Relaxed structures from a DFT study of the coincidence interface of RhAl(110) with O-terminated α-quartz SiO2(0001)

They can include metastable forms and reference structures, such as a clean host or a free molecule. Learned potentials proposed many of the starting structures, and made any amorphous part.

A slab (Al40O72Rh40Si30), relaxed in r2SCAN with the first 18 atoms held:
182
Lattice="0 8.4245 0 -14.8926 0 0 0 0 30.2454" pbc="T T F"
Si -10.457 2.583 23.079
Si -5.493 2.583 23.079
Si -0.529 2.583 23.079
Si -12.94 6.795 23.079
Si -7.975 6.795 23.079
Si -3.011 6.795 23.079
O -11.931 2.348 23.718
O -6.967 2.348 23.718
O -2.003 2.348 23.718
O -14.413 6.56 23.718
O -9.449 6.56 23.718
O -4.485 6.56 23.718
O -14.413 3.079 24.245
O -9.449 3.079 24.245
O -4.485 3.079 24.245
O -11.931 7.292 24.245
O -6.967 7.292 24.245
O -2.003 7.292 24.245
Al -3.738 2.973 6.731
Al -0.73 2.976 6.735
Al -6.762 7.19 6.729
Al -3.751 7.184 6.714
Al -0.718 7.184 6.739
Rh -2.237 0.852 6.848
Al -12.635 2.98 6.789
Al -9.703 2.98 6.797
Al -6.752 2.976 6.769
Rh -2.239 5.085 6.843
Al -12.628 7.19 6.775
Al -9.711 7.19 6.788
Rh -14.129 0.87 6.903
Rh -8.224 0.869 6.936
Rh -5.242 0.879 6.868
Rh -14.127 5.083 6.899
Rh -8.224 5.088 6.943
Rh -5.249 5.075 6.88
Rh -11.17 0.88 6.959
Rh -11.168 5.085 6.976
Al -12.67 0.872 8.948
Al -6.719 0.872 8.903
Al -3.733 0.873 8.873
Al -0.747 0.871 8.873
Rh -14.152 2.991 8.931
Rh -5.226 2.981 8.918
Rh -2.233 2.957 8.852
Al -3.731 5.066 8.862
Al -0.757 5.075 8.873
Rh -14.138 7.179 8.927
Rh -5.259 7.176 8.853
Rh -2.243 7.184 8.876
Al -9.684 0.869 8.976
Rh -11.175 2.973 9.023
Rh -8.212 2.991 8.966
Al -12.658 5.084 8.973
Al -9.694 5.078 8.991
Al -6.717 5.069 8.953
Rh -11.181 7.198 9.005
Rh -8.214 7.169 8.984
Al -3.816 7.21 10.83
Rh -5.225 0.853 10.933
Rh -2.229 0.884 10.947
Rh -2.236 5.016 10.888
Al -0.74 7.223 10.939
Rh -14.143 0.882 10.983
Rh -8.189 0.905 11.011
Al -0.74 2.942 11.027
Al -6.689 2.966 11.019
Al -3.722 2.968 10.961
Rh -14.19 5.099 10.998
Rh -5.19 5.089 11.035
Al -6.705 7.187 10.993
Rh -11.194 0.844 11.086
Al -12.695 2.994 11.058
Al -9.691 2.986 11.117
Rh -8.205 5.014 11.113
Rh -11.184 5.109 11.104
Al -12.678 7.186 11.12
Al -9.683 7.173 11.079
Rh -2.412 6.954 12.728
Rh -5.2 2.756 12.938
Rh -2.279 3.046 12.948
Rh -8.116 7.215 12.949
Rh -5.166 7.243 12.925
Rh -14.2 3.076 13.009
Rh -14.332 7.188 13.014
Al -3.497 0.839 13.129
Al -9.677 0.969 13.057
Rh -8.082 2.851 13.087
Rh -11.235 2.974 13.053
Al -12.738 0.82 13.159
Al -6.6 5.16 13.177
Al -12.832 5.252 13.157
Rh -11.076 7.155 13.166
Al -0.788 5.135 13.347
Al -9.286 5.037 13.619
Al -3.862 4.988 13.645
Al -6.499 0.764 13.906
O -12.313 4.259 14.548
O -10.046 0.237 14.625
O -7.715 4.444 14.631
O -13.273 1.447 14.726
O -5.424 5.215 14.699
O -2.929 0.748 14.886
O -2.995 3.956 14.891
O -10.308 5.741 14.886
O -7.795 1.409 14.965
Al -1.81 7.465 14.988
O -0.193 8.083 14.954
O -5.393 8.259 15.025
O -1.152 5.691 15.165
Si -13.969 0.466 15.818
Si -8.927 0.526 15.787
Si -6.503 4.565 15.794
Si -11.325 4.781 15.753
Si -4.113 0.232 15.916
Si -1.881 4.459 15.966
O -5.747 3.267 16.348
O -0.749 3.402 16.345
O -8.136 7.65 16.31
O -10.443 3.587 16.367
O -3.099 7.383 16.398
O -12.85 7.896 16.409
O -12.21 5.458 16.894
O -9.664 1.221 17.018
O -7.105 5.415 16.995
O -14.757 1.118 17.054
O -4.598 1.087 17.16
O -2.595 5.034 17.284
Si -10.291 2.577 17.646
Si -7.865 6.723 17.624
Si -12.759 6.807 17.615
Si -5.378 2.422 17.715
Si -0.434 2.492 17.676
Si -2.979 6.486 17.855
O -14.224 6.562 18.241
O -11.738 2.336 18.29
O -9.28 6.413 18.308
O -6.785 2.155 18.419
O -1.845 2.268 18.403
O -4.451 6.528 18.408
O -14.213 3.16 18.609
O -4.32 3.15 18.667
O -9.219 3.153 18.685
O -1.82 7.188 18.676
O -11.713 7.299 18.713
O -6.859 7.391 18.681
Si -12.815 2.87 19.406
Si -0.363 7.025 19.424
Si -7.839 2.835 19.484
Si -2.921 2.875 19.475
Si -10.295 7.027 19.452
Si -5.494 7.132 19.524
O -14.833 0.022 20.016
O -9.765 0.016 19.993
O -4.93 0.108 20.041
O -12.311 4.267 20.008
O -7.287 4.252 19.992
O -2.42 4.292 20.032
O -12.99 1.748 20.53
O -3.083 1.797 20.637
O -0.475 5.91 20.557
O -10.439 5.956 20.624
O -8.024 1.802 20.679
O -5.59 6.052 20.686
Si -13.912 0.615 21.246
Si -8.944 0.611 21.284
Si -3.998 0.629 21.291
Si -11.415 4.826 21.265
Si -6.473 4.83 21.293
Si -1.467 4.829 21.261
O -10.5 3.635 21.816
O -0.569 3.631 21.809
O -5.519 3.662 21.831
O -12.986 7.864 21.816
O -7.995 7.866 21.831
O -3.072 7.857 21.809
O -14.862 1.223 22.372
O -9.938 1.194 22.386
O -4.957 1.201 22.42
O -12.382 5.434 22.377
O -7.472 5.4 22.395
O -2.415 5.455 22.375

A slab (Al42O72Rh42Si30), relaxed in r2SCAN with the first 18 atoms held:
186
Lattice="0 8.4245 0 -14.8926 0 0 0 0 30.2454" pbc="T T F"
Si -10.457 2.583 23.079
Si -5.493 2.583 23.079
Si -0.529 2.583 23.079
Si -12.94 6.795 23.079
Si -7.975 6.795 23.079
Si -3.011 6.795 23.079
O -11.931 2.348 23.718
O -6.967 2.348 23.718
O -2.003 2.348 23.718
O -14.413 6.56 23.718
O -9.449 6.56 23.718
O -4.485 6.56 23.718
O -14.413 3.079 24.245
O -9.449 3.079 24.245
O -4.485 3.079 24.245
O -11.931 7.292 24.245
O -6.967 7.292 24.245
O -2.003 7.292 24.245
Al -13.336 3.076 6.383
Al -10.34 3.078 6.412
Al -4.447 3.079 6.432
Al -1.467 3.079 6.391
Al -13.335 7.294 6.385
Al -10.333 7.295 6.426
Al -7.386 7.297 6.433
Al -4.45 7.297 6.436
Al -1.478 7.291 6.391
Rh -14.848 0.972 6.507
Rh -11.836 0.969 6.533
Al -7.387 3.081 6.455
Rh -14.853 5.181 6.51
Rh -11.841 5.193 6.529
Rh -8.866 0.976 6.604
Rh -5.919 0.982 6.612
Rh -2.956 0.972 6.556
Rh -8.865 5.187 6.59
Rh -5.913 5.187 6.598
Rh -2.952 5.19 6.557
Al -13.346 0.976 8.521
Al -1.442 0.972 8.539
Rh -14.844 3.072 8.54
Rh -11.852 3.068 8.547
Al -13.361 5.174 8.509
Rh -14.852 7.292 8.512
Al -10.36 0.973 8.599
Al -4.431 0.974 8.609
Rh -8.88 3.075 8.645
Rh -2.939 3.076 8.576
Al -10.372 5.183 8.561
Al -7.377 5.186 8.61
Al -4.422 5.185 8.603
Al -1.448 5.179 8.552
Rh -11.853 7.298 8.571
Rh -8.863 7.298 8.64
Rh -5.92 7.296 8.637
Rh -2.944 7.29 8.595
Al -7.396 0.979 8.65
Rh -5.91 3.085 8.671
Rh -14.829 0.972 10.613
Rh -11.875 0.982 10.641
Rh -2.92 0.971 10.644
Al -13.345 3.08 10.621
Al -1.443 3.067 10.62
Rh -14.829 5.174 10.599
Rh -11.878 5.162 10.583
Al -13.41 7.289 10.55
Al -1.398 7.294 10.61
Rh -5.904 0.966 10.739
Al -10.396 3.063 10.697
Al -7.426 3.072 10.745
Al -4.373 3.083 10.71
Rh -8.878 5.189 10.663
Rh -5.91 5.209 10.742
Rh -2.932 5.183 10.654
Al -10.355 7.301 10.66
Al -4.467 7.292 10.695
Rh -8.888 0.963 10.781
Al -7.379 7.315 10.787
Rh -11.979 7.232 12.518
Rh -14.86 3.123 12.562
Rh -14.814 7.185 12.598
Rh -2.873 7.224 12.578
Rh -11.929 2.982 12.655
Rh -5.825 3.04 12.666
Rh -8.976 3.089 12.718
Rh -2.85 3.178 12.701
Al -10.461 5.165 12.685
Rh -8.93 7.233 12.737
Al -7.359 5.233 12.838
Rh -5.862 7.352 12.824
Al -10.479 0.913 12.94
Rh -1.379 0.958 12.893
Al -13.476 0.931 13.008
Al -4.203 0.949 12.951
Al -1.38 5.194 13.002
Al -7.372 0.986 13.077
Al -13.308 5.148 13.112
Al -4.398 5.274 13.083
O -7.28 4.573 14.545
O -12.604 4.274 14.567
O -7.925 1.315 14.745
Rh -9.18 5.32 14.703
O -10.303 0.304 14.78
O -13.159 0.796 14.805
O -4.273 1.196 14.793
Al -1.875 7.325 14.808
Al -4.305 3.024 14.919
O -4.774 4.895 14.903
O -1.463 5.508 14.856
Al -11.787 7.688 14.925
O -5.679 7.394 15.071
O -2.665 3.223 15.41
O -10.942 6.133 15.435
O -0.511 7.94 15.644
Si -8.955 0.578 15.741
Si -11.721 4.729 15.848
Si -6.191 4.743 15.752
Si -4.689 8.381 15.799
Si -14.093 0.287 16.047
Si -1.759 4.392 16.028
O -3.2 7.582 16.199
O -5.617 3.212 16.294
O -10.577 3.687 16.339
O -8.301 7.641 16.331
O -12.874 7.62 16.492
O -0.396 3.741 16.569
O -9.571 1.389 16.979
O -6.972 5.454 16.957
O -5.14 0.773 17.125
O -12.639 5.108 17.117
O -14.399 1.348 17.178
O -2.503 5.241 17.184
Si -10.319 2.672 17.624
Si -7.831 6.726 17.604
Si -5.484 2.247 17.709
Si -2.979 6.695 17.674
Si -0.261 2.652 17.78
Si -12.862 6.544 17.815
O -11.746 2.341 18.284
O -1.742 2.327 18.316
O -9.195 6.313 18.347
O -4.444 6.604 18.275
O -6.921 2.303 18.355
O -14.333 6.627 18.382
O -4.278 2.874 18.543
O -1.896 7.407 18.602
O -9.308 3.294 18.695
O -11.666 7.066 18.711
O -6.852 7.426 18.655
O -14.192 3.232 18.902
Si -2.877 2.785 19.405
Si -12.729 2.874 19.501
Si -7.936 2.921 19.488
Si -10.22 6.949 19.467
Si -5.461 7.139 19.456
Si -0.532 7.143 19.486
O -9.771 8.414 19.939
O -4.923 0.105 20.025
O -2.504 4.221 20.012
O -12.172 4.275 20.039
O -7.334 4.298 20.018
O -14.888 0.107 20.064
O -12.875 1.711 20.587
O -2.993 1.7 20.563
O -8.091 1.817 20.621
O -5.542 6.018 20.583
O -0.708 5.991 20.564
O -10.341 5.975 20.716
Si -13.885 0.625 21.268
Si -8.975 0.606 21.254
Si -3.971 0.612 21.269
Si -11.335 4.848 21.326
Si -6.442 4.848 21.277
Si -1.582 4.799 21.255
O -0.618 3.642 21.801
O -10.423 3.652 21.844
O -5.52 3.657 21.814
O -13.002 7.82 21.784
O -3.061 7.831 21.791
O -8.019 7.877 21.823
O -9.977 1.192 22.348
O -14.813 1.241 22.399
O -4.915 1.228 22.386
O -12.354 5.429 22.397
O -7.412 5.434 22.39
O -2.515 5.402 22.392

A slab (Al42O72Rh42Si30), relaxed in r2SCAN with the first 18 atoms held:
186
Lattice="0 8.4245 0 -14.8926 0 0 0 0 30.2454" pbc="T T F"
Si -10.457 2.583 23.079
Si -5.493 2.583 23.079
Si -0.529 2.583 23.079
Si -12.94 6.795 23.079
Si -7.975 6.795 23.079
Si -3.011 6.795 23.079
O -11.931 2.348 23.718
O -6.967 2.348 23.718
O -2.003 2.348 23.718
O -14.413 6.56 23.718
O -9.449 6.56 23.718
O -4.485 6.56 23.718
O -14.413 3.079 24.245
O -9.449 3.079 24.245
O -4.485 3.079 24.245
O -11.931 7.292 24.245
O -6.967 7.292 24.245
O -2.003 7.292 24.245
Al -13.254 2.925 6.339
Al -1.385 2.929 6.343
Al -13.254 7.144 6.34
Al -1.391 7.14 6.333
Al -10.271 2.924 6.37
Al -7.319 2.926 6.405
Al -4.373 2.926 6.381
Al -10.267 7.141 6.377
Al -7.319 7.143 6.375
Al -4.372 7.144 6.371
Rh -14.765 0.822 6.458
Rh -11.759 0.818 6.495
Rh -2.88 0.822 6.495
Rh -14.771 5.03 6.463
Rh -11.768 5.04 6.488
Rh -8.797 5.033 6.528
Rh -5.839 5.033 6.531
Rh -2.873 5.037 6.494
Rh -8.795 0.818 6.553
Rh -5.847 0.831 6.553
Al -13.267 0.827 8.483
Al -1.364 0.824 8.479
Rh -14.764 2.924 8.49
Rh -11.776 2.92 8.513
Rh -2.865 2.927 8.516
Al -13.281 5.026 8.474
Al -10.3 5.027 8.518
Al -4.348 5.029 8.54
Al -1.369 5.031 8.496
Rh -14.771 7.144 8.464
Rh -11.775 7.146 8.532
Rh -2.863 7.14 8.519
Al -10.28 0.821 8.565
Al -7.323 0.824 8.598
Al -4.363 0.824 8.554
Rh -8.806 2.928 8.58
Rh -5.838 2.937 8.609
Al -7.304 5.027 8.551
Rh -8.793 7.13 8.578
Rh -5.849 7.132 8.561
Rh -14.754 5.031 10.549
Al -13.326 7.142 10.515
Rh -14.758 0.828 10.562
Rh -11.806 0.836 10.604
Rh -2.834 0.824 10.575
Al -13.272 2.936 10.586
Al -1.368 2.924 10.558
Rh -11.795 5.018 10.557
Rh -8.8 5.016 10.611
Rh -2.858 5.042 10.58
Al -4.378 7.138 10.587
Al -1.327 7.144 10.552
Al -10.271 7.15 10.621
Rh -8.825 0.813 10.688
Rh -5.824 0.818 10.657
Al -10.312 2.905 10.664
Al -7.349 2.895 10.708
Al -4.31 2.926 10.663
Rh -5.84 5.03 10.688
Al -7.315 7.17 10.702
Rh -14.81 3.006 12.515
Rh -14.747 7.05 12.544
Rh -11.897 7.1 12.49
Rh -2.821 7.082 12.51
Rh -11.857 2.842 12.616
Rh -2.785 3.092 12.631
Al -10.342 5.007 12.646
Rh -5.758 2.816 12.668
Rh -8.881 2.899 12.681
Rh -8.818 7.122 12.669
Rh -5.761 7.164 12.66
Rh -1.321 0.835 12.831
Al -7.314 5.067 12.787
Al -13.423 0.8 12.941
Al -10.379 0.756 12.917
Al -4.034 0.857 12.917
Al -4.363 5.119 13.023
Al -1.32 5.083 13.01
Al -13.236 5.015 13.071
Al -6.872 0.632 13.749
O -7.286 4.476 14.521
O -12.58 4.188 14.559
Rh -9.169 5.263 14.684
Al -1.856 7.267 14.745
O -10.339 0.267 14.806
O -13.178 0.719 14.751
O -4.007 1.201 14.787
O -8 1.346 14.888
Al -4.225 3.032 14.861
O -4.8 4.954 14.895
O -1.397 5.477 14.856
Al -11.802 7.625 14.901
O -5.84 7.889 14.924
O -10.942 6.08 15.418
O -2.657 3.26 15.507
O -0.578 7.975 15.648
Si -6.198 4.656 15.719
Si -4.607 0.056 15.779
Si -9.044 0.537 15.815
Si -11.716 4.675 15.839
Si -14.112 0.26 16.016
Si -1.704 4.399 16.064
O -3.272 7.491 16.142
O -5.576 3.169 16.256
O -8.329 7.602 16.34
O -10.583 3.629 16.351
O -12.907 7.569 16.456
O -0.345 3.728 16.585
O -6.938 5.454 16.896
O -5.047 0.796 17.137
O -9.673 1.295 17.071
O -12.639 5.073 17.104
O -14.363 1.334 17.153
O -2.413 5.273 17.218
Si -7.824 6.687 17.598
Si -5.443 2.265 17.709
Si -10.346 2.644 17.659
Si -2.967 6.701 17.675
Si -0.242 2.62 17.779
Si -12.863 6.513 17.794
O -11.765 2.347 18.336
O -6.894 2.309 18.328
O -1.733 2.304 18.302
O -4.418 6.583 18.297
O -9.17 6.27 18.367
O -14.33 6.612 18.377
O -4.26 2.911 18.551
O -6.828 7.403 18.622
O -1.888 7.461 18.574
O -9.291 3.275 18.682
O -11.649 7.044 18.666
O -14.213 3.194 18.935
Si -2.853 2.781 19.401
Si -12.748 2.878 19.543
Si -7.918 2.906 19.473
Si -10.219 6.932 19.456
Si -5.452 7.13 19.456
Si -0.529 7.16 19.467
O -9.771 8.398 19.931
O -14.866 0.118 20.045
O -4.927 0.104 20.018
O -2.475 4.213 20.01
O -7.323 4.284 20.01
O -12.205 4.292 20.058
O -12.87 1.725 20.641
O -2.989 1.692 20.552
O -8.075 1.792 20.594
O -5.55 6.019 20.589
O -0.725 6.016 20.552
O -10.356 5.975 20.715
Si -8.974 0.597 21.243
Si -13.889 0.624 21.276
Si -3.972 0.611 21.264
Si -6.447 4.844 21.278
Si -1.569 4.807 21.255
Si -11.343 4.85 21.335
O -10.428 3.651 21.841
O -5.52 3.659 21.816
O -0.602 3.657 21.809
O -13.008 7.813 21.781
O -3.066 7.83 21.789
O -8.019 7.873 21.82
O -9.969 1.199 22.334
O -14.835 1.231 22.396
O -4.915 1.232 22.378
O -12.351 5.425 22.417
O -7.423 5.43 22.384
O -2.512 5.404 22.388

A slab (Al42O72Rh42Si30), relaxed in r2SCAN with the first 18 atoms held:
186
Lattice="0 8.4245 0 -14.8926 0 0 0 0 30.2454" pbc="T T F"
Si -10.457 2.583 23.079
Si -5.493 2.583 23.079
Si -0.529 2.583 23.079
Si -12.94 6.795 23.079
Si -7.975 6.795 23.079
Si -3.011 6.795 23.079
O -11.931 2.348 23.718
O -6.967 2.348 23.718
O -2.003 2.348 23.718
O -14.413 6.56 23.718
O -9.449 6.56 23.718
O -4.485 6.56 23.718
O -14.413 3.079 24.245
O -9.449 3.079 24.245
O -4.485 3.079 24.245
O -11.931 7.292 24.245
O -6.967 7.292 24.245
O -2.003 7.292 24.245
Al -13.228 2.828 6.302
Al -10.26 2.824 6.314
Al -7.291 2.825 6.33
Al -4.329 2.828 6.315
Al -1.338 2.833 6.301
Al -13.231 7.046 6.3
Al -10.257 7.042 6.328
Al -7.291 7.04 6.308
Al -4.326 7.046 6.307
Al -1.339 7.044 6.286
Rh -14.728 0.726 6.428
Rh -2.834 0.728 6.44
Rh -14.734 4.935 6.433
Rh -11.75 4.94 6.449
Rh -5.804 4.929 6.449
Rh -2.828 4.942 6.439
Rh -11.74 0.72 6.457
Rh -8.775 0.713 6.479
Rh -5.812 0.724 6.473
Rh -8.776 4.934 6.458
Al -1.33 0.731 8.442
Rh -14.734 7.05 8.442
Al -13.236 0.731 8.462
Al -10.256 0.723 8.509
Al -7.292 0.728 8.518
Al -4.327 0.732 8.482
Rh -14.73 2.829 8.464
Rh -11.751 2.825 8.48
Rh -8.781 2.825 8.493
Rh -5.804 2.838 8.511
Rh -2.827 2.837 8.462
Al -13.25 4.931 8.451
Al -10.274 4.929 8.467
Al -7.275 4.928 8.47
Al -4.315 4.935 8.471
Al -1.332 4.937 8.457
Rh -11.753 7.048 8.494
Rh -8.767 7.032 8.504
Rh -5.817 7.034 8.478
Rh -2.821 7.045 8.458
Rh -14.73 0.734 10.542
Rh -2.804 0.732 10.517
Al -1.342 2.832 10.522
Rh -14.725 4.939 10.524
Rh -11.763 4.927 10.538
Rh -8.767 4.909 10.53
Rh -2.826 4.954 10.534
Al -13.286 7.049 10.511
Al -4.339 7.046 10.489
Al -1.296 7.053 10.52
Rh -11.769 0.74 10.571
Rh -8.797 0.714 10.601
Rh -5.779 0.74 10.573
Al -13.242 2.84 10.566
Al -10.273 2.809 10.61
Al -7.317 2.787 10.607
Al -4.282 2.839 10.584
Rh -5.814 4.937 10.586
Al -10.243 7.048 10.557
Al -7.284 7.075 10.61
Rh -5.723 2.849 12.546
Rh -14.799 2.915 12.49
Rh -14.728 6.95 12.529
Rh -11.831 7.023 12.478
Rh -2.829 7.011 12.459
Rh -5.733 7.103 12.535
Rh -11.803 2.741 12.575
Rh -8.814 2.803 12.599
Rh -2.791 2.973 12.58
Al -10.265 4.904 12.607
Rh -8.756 7.033 12.61
Al -7.293 4.963 12.742
Rh -1.345 0.742 12.797
Al -10.287 0.64 12.937
Al -13.401 0.709 12.884
Al -4.119 0.745 12.87
Al -13.202 4.916 13.022
Al -4.354 5.039 12.963
Al -1.344 4.987 12.968
Al -7.147 8.197 14.183
O -12.562 4.147 14.542
O -7.3 4.492 14.515
O -13.217 0.658 14.705
O -4.267 1.133 14.723
Rh -9.18 5.283 14.68
Al -1.875 7.195 14.711
Al -4.255 2.985 14.828
O -4.796 4.898 14.845
O -1.484 5.382 14.808
O -10.405 0.331 14.882
O -7.947 1.18 14.906
Al -11.816 7.633 14.895
O -5.84 7.586 15.266
O -10.964 6.084 15.394
O -2.714 3.148 15.559
O -0.561 7.843 15.612
Si -6.196 4.656 15.699
Si -11.716 4.668 15.817
Si -4.621 0.01 15.865
Si -9.092 0.547 15.864
Si -14.14 0.205 15.984
Si -1.762 4.327 16.045
O -5.593 3.166 16.246
O -3.224 7.516 16.15
O -8.387 7.565 16.341
O -10.565 3.643 16.351
O -12.906 7.565 16.456
O -0.382 3.694 16.559
O -6.951 5.417 16.901
O -14.43 1.29 17.102
O -9.627 1.331 17.131
O -12.641 5.061 17.083
O -4.964 0.843 17.191
O -2.441 5.246 17.186
Si -7.816 6.657 17.601
Si -5.433 2.305 17.718
Si -10.337 2.681 17.679
Si -2.941 6.686 17.666
Si -0.27 2.588 17.755
Si -12.849 6.5 17.784
O -6.89 2.319 18.331
O -1.755 2.295 18.307
O -11.76 2.36 18.332
O -4.398 6.603 18.283
O -9.147 6.255 18.398
O -14.301 6.591 18.396
O -4.274 2.981 18.574
O -11.622 7.031 18.639
O -6.808 7.407 18.589
O -1.857 7.423 18.573
O -9.292 3.314 18.706
O -14.218 3.157 18.896
Si -2.862 2.802 19.407
Si -5.44 7.136 19.443
Si -12.759 2.876 19.532
Si -7.913 2.915 19.477
Si -10.212 6.924 19.463
Si -0.503 7.147 19.476
O -9.775 8.392 19.936
O -14.856 0.117 20.039
O -4.93 0.106 20.022
O -2.451 4.228 20.007
O -7.313 4.288 20.018
O -12.234 4.295 20.054
O -12.871 1.728 20.636
O -3.008 1.712 20.557
O -8.079 1.792 20.588
O -5.541 6.02 20.571
O -0.697 6.02 20.578
O -10.375 5.97 20.719
Si -8.974 0.598 21.243
Si -13.886 0.625 21.275
Si -3.975 0.615 21.266
Si -11.363 4.843 21.332
Si -1.556 4.813 21.262
Si -6.432 4.85 21.278
O -10.445 3.643 21.833
O -5.509 3.663 21.819
O -0.595 3.655 21.81
O -13.005 7.815 21.782
O -3.066 7.835 21.79
O -8.019 7.872 21.819
O -9.966 1.199 22.337
O -14.835 1.231 22.394
O -4.921 1.228 22.383
O -12.364 5.419 22.42
O -7.409 5.436 22.384
O -2.509 5.405 22.388

A slab (Al50O72Rh50Si30), relaxed in r2SCAN with the first 18 atoms held:
202
Lattice="0 8.4245 0 -14.8926 0 0 0 0 30.2454" pbc="T T F"
Si -10.457 2.583 23.079
Si -5.493 2.583 23.079
Si -0.529 2.583 23.079
Si -12.94 6.795 23.079
Si -7.975 6.795 23.079
Si -3.011 6.795 23.079
O -11.931 2.348 23.718
O -6.967 2.348 23.718
O -2.003 2.348 23.718
O -14.413 6.56 23.718
O -9.449 6.56 23.718
O -4.485 6.56 23.718
O -14.413 3.079 24.245
O -9.449 3.079 24.245
O -4.485 3.079 24.245
O -11.931 7.292 24.245
O -6.967 7.292 24.245
O -2.003 7.292 24.245
Al -12.838 0.786 4.654
Al -9.865 0.785 4.658
Al -6.895 0.783 4.66
Al -3.933 0.785 4.656
Al -0.95 0.782 4.653
Al -12.844 4.995 4.66
Al -9.858 4.998 4.674
Al -6.904 4.999 4.671
Al -3.932 4.997 4.662
Al -0.942 4.998 4.651
Rh -14.34 2.887 4.784
Rh -11.353 2.895 4.804
Rh -8.381 2.89 4.816
Rh -5.419 2.895 4.805
Rh -2.436 2.891 4.791
Rh -14.338 7.103 4.789
Rh -11.355 7.102 4.803
Rh -8.381 7.106 4.817
Rh -5.415 7.102 4.812
Rh -2.437 7.103 4.795
Rh -14.341 0.788 6.842
Al -12.848 2.893 6.786
Al -9.865 2.894 6.8
Al -6.898 2.891 6.808
Al -3.931 2.89 6.782
Al -0.941 2.889 6.771
Rh -14.341 4.991 6.836
Rh -2.438 4.999 6.85
Al -12.847 7.1 6.784
Al -9.869 7.1 6.805
Al -6.896 7.1 6.811
Al -3.926 7.101 6.796
Al -0.942 7.102 6.778
Rh -11.355 0.786 6.854
Rh -8.381 0.781 6.877
Rh -5.41 0.787 6.866
Rh -2.44 0.782 6.851
Rh -11.352 4.997 6.871
Rh -8.379 5.002 6.889
Rh -5.415 4.993 6.884
Al -12.86 0.777 8.912
Al -9.851 0.787 8.946
Al -0.947 0.777 8.909
Rh -14.348 2.909 8.893
Rh -11.345 2.883 8.911
Rh -8.382 2.903 8.927
Rh -5.411 2.868 8.93
Rh -2.449 2.879 8.875
Al -12.836 5.004 8.934
Al -0.953 5.002 8.918
Rh -14.34 7.084 8.874
Rh -11.353 7.11 8.914
Rh -8.382 7.097 8.949
Rh -5.413 7.115 8.917
Rh -2.434 7.112 8.909
Al -6.894 0.781 8.959
Al -3.924 0.776 8.979
Al -9.857 4.995 8.985
Al -6.892 4.992 9.005
Al -3.933 4.995 8.951
Rh -14.346 0.757 10.922
Al -12.825 2.895 10.948
Al -1.016 2.901 10.927
Rh -11.352 0.764 10.98
Rh -8.381 0.831 11.015
Al -6.885 2.91 11.043
Al -3.932 2.882 11.005
Rh -14.342 5.024 10.986
Rh -11.376 5.008 11.021
Rh -5.379 5.008 11.011
Rh -2.423 4.986 10.965
Al -12.841 7.098 11.033
Al -3.92 7.096 11.021
Al -0.946 7.104 11.002
Rh -5.431 0.73 11.069
Rh -2.403 0.793 11.066
Al -9.848 2.922 11.095
Rh -8.406 4.973 11.108
Al -9.86 7.09 11.056
Al -6.904 7.058 11.061
Rh -14.453 2.78 12.808
Al -12.839 0.772 13.05
Rh -11.433 2.836 12.969
Rh -5.377 2.876 12.963
Rh -2.461 2.968 12.967
Rh -2.459 6.924 12.955
Rh -5.406 6.985 12.992
Rh -14.378 7.11 12.986
Rh -11.344 7.082 13.031
Rh -8.366 7.24 13.001
Al -3.937 0.769 13.149
Al -9.91 0.917 13.099
Rh -8.241 2.819 13.094
Al -12.89 5.022 13.122
Al -0.871 4.974 13.205
Al -1.165 0.806 13.62
Al -6.651 0.748 13.681
Al -9.275 5.038 13.678
Al -3.913 4.946 13.834
O -5.119 0.189 14.638
O -7.876 4.373 14.613
O -5.449 5.425 14.643
O -9.727 8.398 14.586
O -2.793 0.912 14.685
O -10.498 5.612 14.83
O -0.151 8.33 14.803
O -7.707 1.473 14.933
O -12.707 4.365 14.882
O -0.502 4.999 15.022
O -2.952 4.036 15.075
Al -14.216 3.377 15.151
O -13.406 1.835 15.521
Si -6.582 4.667 15.581
Si -3.92 0.356 15.793
Si -8.761 0.536 15.781
Si -11.415 4.774 15.863
Si -14.094 0.455 16.019
Si -1.7 4.434 15.999
O -5.749 3.396 16.163
O -10.571 3.512 16.353
O -3.242 7.458 16.386
O -12.988 7.791 16.418
O -7.869 7.791 16.408
O -0.685 3.177 16.474
O -9.675 1.197 16.912
O -4.535 1.269 16.94
O -7.165 5.418 16.877
O -12.127 5.46 17.111
O -0.152 0.794 17.285
O -2.173 5.268 17.253
Si -5.364 2.562 17.522
Si -10.283 2.519 17.622
Si -7.789 6.716 17.627
Si -12.772 6.818 17.717
Si -2.897 6.637 17.772
Si -0.496 2.241 17.897
O -9.261 6.496 18.244
O -6.737 2.222 18.281
O -11.68 2.247 18.362
O -14.211 6.533 18.367
O -1.945 2.27 18.504
O -4.303 6.385 18.467
O -9.176 3.128 18.605
O -4.337 3.262 18.552
O -14.181 2.945 18.657
O -6.764 7.239 18.732
O -11.698 7.432 18.721
O -1.821 7.367 18.697
Si -7.78 2.84 19.398
Si -10.269 7.07 19.418
Si -12.752 2.802 19.463
Si -3.047 2.947 19.507
Si -5.371 7.024 19.529
Si -0.403 7.092 19.465
O -9.716 0.034 19.987
O -4.87 0.038 20.019
O -14.801 0.084 20.038
O -12.316 4.246 19.994
O -7.263 4.257 19.954
O -2.465 4.335 20.044
O -10.449 5.954 20.549
O -12.91 1.748 20.644
O -7.946 1.788 20.588
O -0.556 5.982 20.601
O -3.236 1.888 20.676
O -5.508 6.001 20.738
Si -11.41 4.836 21.241
Si -13.884 0.623 21.292
Si -8.882 0.638 21.26
Si -4.035 0.621 21.303
Si -6.47 4.817 21.283
Si -1.501 4.842 21.274
O -5.537 3.631 21.818
O -0.593 3.631 21.796
O -10.502 3.653 21.82
O -12.974 7.854 21.822
O -7.971 7.883 21.842
O -3.055 7.889 21.831
O -14.859 1.218 22.398
O -9.883 1.236 22.351
O -5.013 1.165 22.435
O -12.378 5.446 22.351
O -7.481 5.404 22.369
O -2.445 5.434 22.407
